Relaxed structures: amorphous In59Ge28Zn13 oxide

A learned potential made each cell by melting and quenching, and DFT then relaxed it at 0 K.

A cell of the glass, with its volume free (Ge11In22O60Zn5), relaxed in r2SCAN+rVV10:
98
Lattice="10.8035 0 0 0 10.8035 0 0 0 10.8035" pbc="T T T"
In 5.104 10.039 0.025
O 10.746 3.848 0.103
In 8.847 4.698 0.385
O 8.138 6.695 0.411
In 8.406 0.832 0.533
Ge 3.975 2.838 0.504
O 0.621 9.137 0.526
O 2.344 3.446 0.581
O 2.424 6.715 0.647
O 3.264 9.19 0.621
O 6.41 0.542 1.011
Ge 0.502 2.436 1.142
O 5.858 8.306 1.27
O 8.769 9.673 1.457
O 10.555 6.041 1.644
In 4.113 7.132 1.73
O 9.616 1.935 1.799
In 9.937 8.024 1.849
O 1.549 1.296 2.113
O 4.694 3.027 2.07
In 2.119 10.087 2.226
O 7.947 4.548 2.39
Zn 7.239 9.052 2.454
O 0.628 3.522 2.803
O 5.363 5.84 2.759
In 5.748 1.27 2.851
Ge 0.755 5.274 2.882
O 2.519 5.619 3.031
O 3.845 0.438 3.188
O 3.319 8.432 3.214
O 0.579 8.957 3.227
Ge 7.057 5.797 3.328
O 8.022 7.283 3.27
Zn 4.135 4.465 3.368
In 8.775 2.894 3.461
O 6.561 10.267 3.774
In 2.324 2.07 3.944
O 6.869 2.377 4.143
O 0.279 6.22 4.306
In 4.635 9.607 4.33
In 1.956 7.435 4.438
In 10.601 10.311 4.748
O 1.682 0.314 4.813
O 9.782 1.461 4.83
O 3.944 3.25 4.89
O 6.532 5.161 4.947
O 5.775 7.971 4.9
O 9.411 4.117 5.025
Zn 7.473 8.881 5.246
O 9.357 8.871 5.317
Zn 9.772 6.941 5.526
O 1.255 3.092 5.557
Ge 10.325 2.871 5.817
O 3.033 6.076 5.845
In 6.102 3.224 5.876
In 5.144 6.404 6.001
O 2.028 8.74 6.03
O 4.377 10.395 6.231
In 2.789 4.056 6.664
O 8.206 6.83 6.682
In 2.368 10.695 6.752
O 6.938 9.637 7.004
O 0.333 6.747 7.086
O 7.637 3.912 7.229
O 4.855 4.599 7.309
O 6.29 1.765 7.445
O 2.915 1.898 7.536
O 9.979 2.584 7.516
In 2.417 7.353 7.538
O 4.613 7.812 7.533
Ge 5.275 9.436 7.454
Ge 7.893 5.519 7.74
O 0.629 0.262 7.766
O 1.514 4.118 8.344
In 8.119 2.219 8.444
In 4.636 1.702 8.623
In 0.96 2.188 8.61
Ge 10.259 6.961 8.564
Zn 7.983 9.445 8.559
O 6.545 5.994 8.821
O 4.692 10.393 8.807
O 9.233 5.537 8.93
O 3.238 5.963 8.949
O 9.62 8.549 8.87
O 2.006 8.889 8.959
Ge 4.872 5.308 9.113
O 8.75 0.307 9.328
In 0.02 10.177 9.518
O 6.532 8.726 9.664
O 4.735 3.63 9.836
O 0.622 6.833 9.857
In 1.64 5.05 10.216
O 7.995 2.894 10.4
O 0.49 1.297 10.451
O 4.005 1.24 10.623
Ge 1.926 8.16 10.564
O 5.162 6.199 10.749
Ge 6.599 7.278 10.659

A cell of the glass, with its volume free (Ge11In24O63Zn5), relaxed in r2SCAN+rVV10:
103
Lattice="10.8138 0 0 0 10.8138 0 0 0 10.8138" pbc="T T T"
In 4.074 9.805 0.023
O 3.529 5.37 0.267
O 2.126 8.678 0.439
Ge 5.387 1.96 0.613
O 5.059 8.085 0.591
O 10.268 10.145 0.597
In 7.711 4.386 0.738
In 0.041 1.808 0.783
O 9.274 5.932 1.038
In 2.659 3.586 1.161
O 1.11 6.351 1.524
O 4.266 0.34 1.693
O 6.773 1.567 1.793
O 4.647 3.157 1.844
In 4.471 6.508 1.817
O 1.914 1.637 1.938
O 6.432 5.909 1.881
O 8.032 9.765 1.955
Ge 10.55 5.387 2.103
In 7.326 7.778 2.089
O 10.784 3.638 2.156
Zn 1.585 8.268 2.333
Ge 9.759 10.089 2.303
O 9.984 1.014 2.598
O 8.133 4.153 2.787
In 6.121 10.759 2.94
Ge 2.938 0.569 2.994
O 10.57 8.793 3.169
O 2.519 4.083 3.29
O 3.147 7.131 3.27
O 5.743 8.769 3.341
O 2.643 9.679 3.275
In 8.225 2.223 3.395
O 8.517 7.025 3.736
In 4.634 3.484 3.829
O 10.716 5.73 3.838
In 0.756 2.732 3.865
O 4.377 1.035 4.129
O 7.755 0.351 4.162
In 7.228 5.417 4.266
O 1.791 1.041 4.435
O 5.146 5.401 4.461
In 2.026 5.801 4.468
In 4.034 8.687 4.531
O 6.482 2.832 4.721
Ge 10.062 7.343 4.712
O 9.715 2.569 4.858
O 1.017 7.611 5.186
O 3.812 3.015 5.674
O 1.097 3.828 5.708
O 9.216 8.668 5.748
O 6.688 6.98 5.821
In 8.598 0.134 5.943
Ge 3.976 1.223 5.997
O 3.656 10.286 6.15
In 1.294 0.049 6.164
In 9.877 4.139 6.228
O 7.811 4.462 6.255
O 9.994 6.258 6.333
O 2.892 5.432 6.358
O 3.977 7.883 6.407
Ge 6.666 2.896 6.487
In 4.907 6.022 6.603
Ge 7.735 8.115 6.632
O 7.057 9.741 6.747
Ge 2.527 3.677 6.752
O 5.465 1.39 6.949
O 10.296 0.426 6.97
O 2.454 1.631 7.084
O 7.922 1.852 7.178
O 1.617 9.256 7.322
In 0.78 7.296 7.384
O 5.673 3.999 7.458
Ge 3.397 8.97 7.799
Zn 7.34 5.367 8.027
O 10.407 3.361 8.098
O 7.881 7.343 8.194
In 6.276 0.054 8.39
O 2.766 3.791 8.47
In 9.543 1.502 8.647
O 2.636 7.419 8.602
O 5.037 9.104 8.667
O 5.5 6.057 8.758
O 10.563 8.345 8.984
Zn 2.446 1.743 9.13
O 8.21 0.042 9.187
O 2.92 10.39 9.166
O 0.287 5.815 9.345
In 4.622 4.233 9.42
O 8.585 5.02 9.529
O 0.622 1.033 9.668
Ge 10.367 4.172 9.677
Zn 6.014 7.651 9.694
In 9.262 7.034 9.849
In 0.943 9.774 9.795
O 5.647 0.461 10.366
O 3.788 2.413 10.434
In 1.97 6.647 10.406
O 6.247 3.338 10.504
O 9.311 2.842 10.553
O 1.011 3.572 10.618
O 7.693 8.034 10.789
Zn 8.246 9.927 10.764

A cell of the glass, with its volume free (Ge11In24O63Zn5), relaxed in r2SCAN+rVV10:
103
Lattice="11.0269 0 0 0 11.0269 0 0 0 11.0269" pbc="T T T"
O 4.134 0.887 0.029
O 2.526 3.044 0.24
In 10.232 10.406 0.206
O 8.191 0.094 0.371
In 7.211 2.08 0.458
O 4.204 5.686 0.456
In 4.579 9.851 0.545
Ge 1.456 4.346 0.766
O 3.312 8.195 0.879
O 5.581 3.509 1.1
O 10.889 3.692 1.094
In 9.016 4.724 1.105
O 7.807 6.527 1.633
Zn 1.797 9.254 1.714
In 4.173 2.214 1.76
O 6.129 1.075 2.033
O 8.482 2.781 2.009
Zn 10.328 2.019 2.114
In 3.067 6.564 2.135
O 3.118 10.688 2.112
O 5.779 9.15 2.154
In 7.42 10.345 2.197
O 10.543 0.101 2.256
O 2.189 4.688 2.371
O 1.272 7.63 2.596
O 8.78 8.814 2.92
O 2.542 1.887 2.991
O 9.532 5.456 3.076
Ge 8.485 7.041 3.244
In 7.106 2.22 3.553
O 5.218 3.303 3.739
Ge 3.16 0.299 3.797
O 4.311 6.637 3.756
O 10.679 2.833 3.926
O 8.047 0.319 4.035
In 1.686 3.495 4.027
In 5.22 8.49 4.013
In 9.924 10.294 4.093
In 5.707 5.238 4.283
O 6.979 6.887 4.259
O 3.375 9.472 4.289
In 0.493 7.151 4.43
Ge 9.923 4.351 4.502
O 4.622 0.948 4.577
O 8.089 3.852 4.682
O 0.536 5.111 4.842
O 9.43 7.157 4.864
O 0.43 9.24 4.937
O 1.92 0.245 5.169
Ge 4.719 2.626 5.528
O 2.914 3.032 5.573
O 6.242 9.27 5.624
Ge 2.136 9.373 5.591
O 6.593 2.119 5.718
O 2.079 7.554 5.761
O 5.115 4.399 6.064
In 7.198 0.109 6.163
In 7.976 7.838 6.205
O 8.983 9.85 6.163
Ge 8.044 3.146 6.438
O 9.712 4.175 6.352
In 2.34 1.411 6.871
O 8.705 1.608 7.017
O 3.154 9.701 7.041
O 4.444 1.772 7.142
O 6.439 7.174 7.326
O 0.614 2.405 7.359
Zn 2.112 6.624 7.394
O 7.367 4.272 7.594
Ge 10.965 3.982 7.652
In 5.06 8.742 7.674
Ge 9.891 9.606 7.7
O 0.418 10.362 7.746
In 5.543 5.347 7.885
O 9.562 7.9 7.92
O 0.69 5.49 8.02
O 6.563 10.249 8.004
O 3.914 6.658 8.127
Zn 10.095 1.518 8.618
O 2.607 0.9 8.892
In 2.132 9.813 8.946
O 9.944 3.495 8.981
O 1.597 7.805 9.016
O 9.06 10.618 8.968
In 4.627 1.808 9.191
Zn 8.385 4.598 9.153
O 4.965 3.892 9.387
O 4.093 9.146 9.557
Ge 7.343 10.616 9.605
O 6.634 1.241 9.655
In 10.893 6.95 9.677
O 6.312 6.181 9.949
In 3.338 7.056 10.121
O 9.255 5.903 10.31
O 10.78 1.243 10.463
O 6.663 9.237 10.519
In 1.796 1.171 10.831
O 7.493 4.02 10.761
Ge 5.622 4.75 10.847
In 7.832 7.487 10.767
O 9.763 8.449 10.8
O 1.441 5.863 10.923
O 1.368 10.117 10.988

A cell of the glass, with its volume free (Ge11In22O60Zn5), relaxed in r2SCAN+rVV10:
98
Lattice="10.8422 0 0 0 10.8422 0 0 0 10.8422" pbc="T T T"
O 3.092 5.818 0.123
O 7.71 8.674 0.109
O 9.426 2.508 0.174
O 2.406 1.677 0.595
In 7.176 6.783 0.795
In 0.687 2.869 0.948
O 7.544 4.486 0.866
O 10.335 4.819 1.041
In 8.798 0.411 1.091
O 4.964 3.232 1.42
O 3.23 10.253 1.687
O 7.124 1.247 1.838
O 10.769 0.565 1.892
In 1.103 9.618 1.868
O 2.098 4.35 1.962
In 4.353 8.473 2.039
Ge 3.176 5.806 2.057
O 2.402 7.537 2.143
In 3.767 1.669 2.157
O 4.867 6.382 2.182
Zn 6.606 3 2.512
O 8.212 6.874 2.668
O 10.636 8.111 2.687
O 8.416 9.882 2.67
In 9.329 4.95 2.917
O 0.164 3.078 3.134
Ge 8.999 8.37 3.3
O 5.725 9.121 3.322
In 6.788 0.122 3.632
O 5.259 1.615 3.7
O 7.604 4.141 3.745
O 2.699 2.519 3.843
Ge 1.666 4.085 3.786
In 10.681 1.129 3.857
O 2.793 5.605 3.91
O 0.143 5.494 4.049
O 1.324 9.714 4.02
In 1.385 7.376 4.055
O 8.613 1.375 4.372
O 8.822 8.684 5.03
Zn 6.485 4.948 5.1
In 5.107 8.619 5.207
In 4.085 2.06 5.407
O 2.989 8.295 5.381
O 0.832 0.73 5.589
Ge 2.017 10.126 5.609
O 6.407 10.257 5.63
O 1.658 4.033 5.677
Ge 8.531 2.38 5.814
O 5.999 6.718 5.764
O 3.631 10.834 5.78
O 10.041 3.28 5.991
O 0.629 7.318 6.035
O 4.889 4.058 6.145
In 0.063 5.273 6.243
O 7.345 3.518 6.353
Zn 9.699 7.923 6.519
Zn 8.032 10.195 6.601
O 5.52 1.704 6.937
In 0.765 2.259 6.942
O 8.723 1.13 7.046
O 9.173 6.093 7.008
In 3.19 4.512 7.239
O 2.759 2.407 7.343
O 1.509 9.632 7.292
In 2.386 7.67 7.352
O 4.891 8.528 7.367
Ge 5.819 6.916 7.529
Ge 5.98 3.281 7.632
In 5.095 10.648 7.574
O 1.57 5.674 7.912
O 6.601 5.181 7.992
O 9.367 9.06 8.063
O 4.228 6.285 8.179
O 7.319 7.492 8.364
O 6.956 10.265 8.406
Ge 8.263 5.732 8.458
O 0.135 1.389 8.679
O 4.483 3.619 8.871
O 9.15 4.103 8.917
In 0.116 10.198 8.868
In 8.839 1.852 9.026
O 3.838 0.364 9.145
O 6.865 2.713 9.146
Ge 7.957 9.174 9.308
O 2.684 7.909 9.387
In 2.897 2.211 9.467
O 1.285 3.543 9.844
Zn 1.584 5.375 9.852
Ge 4.125 6.931 10.006
O 9.016 10.704 9.956
O 8.727 6.149 10.139
O 5.694 6.072 10.348
In 3.099 9.807 10.376
In 5.754 3.954 10.551
O 1.034 9.699 10.624
Ge 9.072 4.342 10.739
O 4.717 8.45 10.805

A cell of the glass, with its volume free (Ge11In24O63Zn5), relaxed in r2SCAN+rVV10:
103
Lattice="11.0788 0 0 0 11.0788 0 0 0 11.0788" pbc="T T T"
O 6.555 0.11 0.08
O 10.75 2.084 0.132
O 0.43 8.951 0.23
Ge 7.318 3.675 0.425
O 8.362 5.046 0.451
O 4.221 6.819 0.679
Ge 1.681 10.106 0.679
O 9.171 10.493 0.748
O 3.073 9.039 0.938
O 5.68 3.985 0.965
In 7.179 9.379 1.044
O 8.082 2.361 1.362
In 10.838 7.375 1.633
Zn 4.599 2.355 1.727
O 2.703 2.928 1.701
O 8.833 8.08 1.724
O 1.625 6.447 1.768
In 5.602 5.816 1.88
Ge 3.077 7.409 1.945
O 10.783 3.965 2.058
O 1.124 11.022 2.096
In 10.845 1.742 2.187
O 6.413 7.711 2.303
Zn 7.372 1.23 2.797
O 7.211 10.346 2.91
In 2.218 4.426 3.023
In 9.387 9.898 2.992
O 3.845 5.895 3.064
Ge 7.972 7.079 3.054
O 9.623 6.197 3.156
O 5.719 2.048 3.266
O 9.312 0.861 3.391
O 0.016 8.73 3.397
O 7.015 5.558 3.466
O 3.093 8.332 3.48
Ge 10.223 4.556 3.647
In 1.85 9.946 3.852
O 3.155 0.471 4.123
O 0.277 2.432 4.065
O 0.708 5.159 4.212
O 8.902 3.616 4.366
O 8.348 8.239 4.382
Zn 6.602 9.408 4.478
O 3.063 3.476 4.744
In 3.981 6.944 4.922
Zn 10.159 7.49 4.938
In 4.848 1.222 5.037
In 6.936 4.206 5.046
In 1.848 1.792 5.261
In 9.656 1.811 5.337
O 5.421 8.267 5.373
O 0.866 10.916 5.417
O 6.086 10.821 5.872
O 5.635 2.893 6.024
O 5.151 5.534 6.003
O 10.007 5.822 5.963
O 9.325 10.738 6.048
Zn 0.873 5.499 6.123
O 2.383 6.71 6.136
O 11.059 8.451 6.346
Ge 10.877 10.164 6.584
O 8.108 2.033 6.709
O 0.138 2.1 6.733
In 3.774 3.804 6.725
O 3.324 1.55 6.835
O 7.438 4.806 7.009
In 5.009 9.319 7.102
O 2.954 9.575 7.155
O 1.758 4.247 7.319
In 7.682 0.104 7.362
In 1.668 7.976 7.58
Ge 5.872 5.854 7.662
In 9.313 5.728 7.882
O 6.983 9.26 7.877
In 6.707 2.974 7.98
Ge 0.569 3.166 8.063
O 4.927 7.339 8.199
O 0.497 10.202 8.238
In 2.455 0.202 8.308
O 0.296 6.427 8.315
O 5.098 4.41 8.415
O 5.974 1.047 8.519
O 7.364 6.461 8.644
O 10.2 3.935 8.794
O 1.601 2.063 8.948
O 8.997 0.156 9.036
Ge 7.476 8.155 9.13
O 9.19 8.156 9.307
O 4.328 10.181 9.382
O 2.318 7.381 9.582
O 7.536 2.888 9.929
Ge 1.1 6.11 9.881
In 10.213 9.819 9.938
Ge 5.262 0.504 10.042
In 4.249 8.108 10.122
O 1.427 4.43 10.316
O 1.915 0.156 10.485
O 6.398 8.327 10.512
In 8.57 1.153 10.76
O 4.249 1.669 10.898
In 2.094 2.359 10.901
O 10.748 6.29 10.92
In 10.294 4.21 11.07

A cell of the glass, with its volume free (Ge11In22O60Zn5), relaxed in r2SCAN+rVV10:
98
Lattice="10.7328 0 0 0 10.7328 0 0 0 10.7328" pbc="T T T"
O 6.009 0.776 0.113
In 7.007 7.76 0.076
O 10.691 7.056 0.24
In 4.971 2.681 0.27
O 2.855 2.949 0.251
O 8.291 6.147 0.624
Ge 2.754 9.462 0.609
O 0.436 2.007 1.012
O 0.718 4.686 0.994
In 3.463 6.251 1.22
Ge 9.891 5.586 1.283
In 9.846 8.695 1.319
O 1.136 9.742 1.277
O 5.512 6.544 1.404
O 9.281 0.031 1.6
Ge 1.7 3.26 1.604
Zn 5.763 10.251 1.617
In 6.935 4.906 1.794
O 7.095 8.843 1.875
O 3.916 9.727 1.875
O 8.909 4.198 2.121
O 5.255 3.564 2.182
O 2.767 4.589 2.457
In 0.545 0.561 2.65
O 6.905 0.788 2.654
O 10.139 6.762 2.666
O 2.549 7.404 2.674
O 1.932 2.132 2.984
Zn 6.012 7.615 2.96
Ge 8.346 0.012 3.417
Ge 4.103 4.02 3.506
O 9.267 9.188 3.545
O 7.169 6.197 3.575
O 9.633 1.309 3.843
In 1.181 6.355 3.841
In 3.338 9.014 3.891
O 10.731 4.32 4.148
In 8.886 3.427 4.164
In 8.753 7.289 4.324
O 4.237 0.077 4.404
In 5.849 1.393 4.413
O 6.866 3.285 4.418
O 4.663 5.433 4.373
O 1.468 10.243 4.4
O 5.332 8.362 4.576
O 4.113 2.736 4.663
O 2.243 4.867 5.02
O 7.522 0.141 5.069
In 2.713 1.191 5.15
In 6.464 5.095 5.421
O 10.574 7.158 5.359
O 2.481 7.713 5.362
O 8.491 5.337 5.547
Ge 0.895 3.906 5.593
Zn 10.161 1.047 5.775
O 1.049 2.198 5.821
In 0.846 8.866 6.062
In 3.386 6.017 6.243
Ge 5.888 8.231 6.234
O 8.996 2.488 6.406
O 7.662 8.118 6.371
O 5.648 1.581 6.595
O 5.353 6.55 6.715
O 10.133 10.177 6.722
Zn 7.599 1.212 6.778
O 0.358 4.632 7.083
In 9.57 6.054 7.074
O 2.898 0.76 7.286
O 3.584 3.931 7.293
Ge 4.975 2.882 7.527
O 4.942 9.049 7.451
O 6.34 4.065 7.623
Zn 9.714 3.259 8.012
O 1.816 8.995 8.009
In 8.734 9.251 7.966
O 10.124 7.697 8.075
O 2.527 6.314 8.202
O 7.381 0.089 8.375
Ge 2.063 10.652 8.515
O 8.773 4.853 8.672
In 5.279 10.617 8.905
O 4.685 2.043 9.026
O 0.79 3.092 9.029
In 4.454 7.207 9.011
In 2.524 4.222 9.131
Ge 7.079 4.837 9.106
O 6.524 6.501 9.144
O 0.549 0.283 9.349
In 1.06 7.447 9.275
O 9.163 1.991 9.685
Ge 0.136 1.843 10.048
O 3.166 10.56 9.957
O 5.343 8.813 10.073
O 3.972 5.331 10.15
O 8.605 9.143 10.17
O 6.654 3.899 10.529
In 8.07 0.466 10.586
O 2.767 7.861 10.562
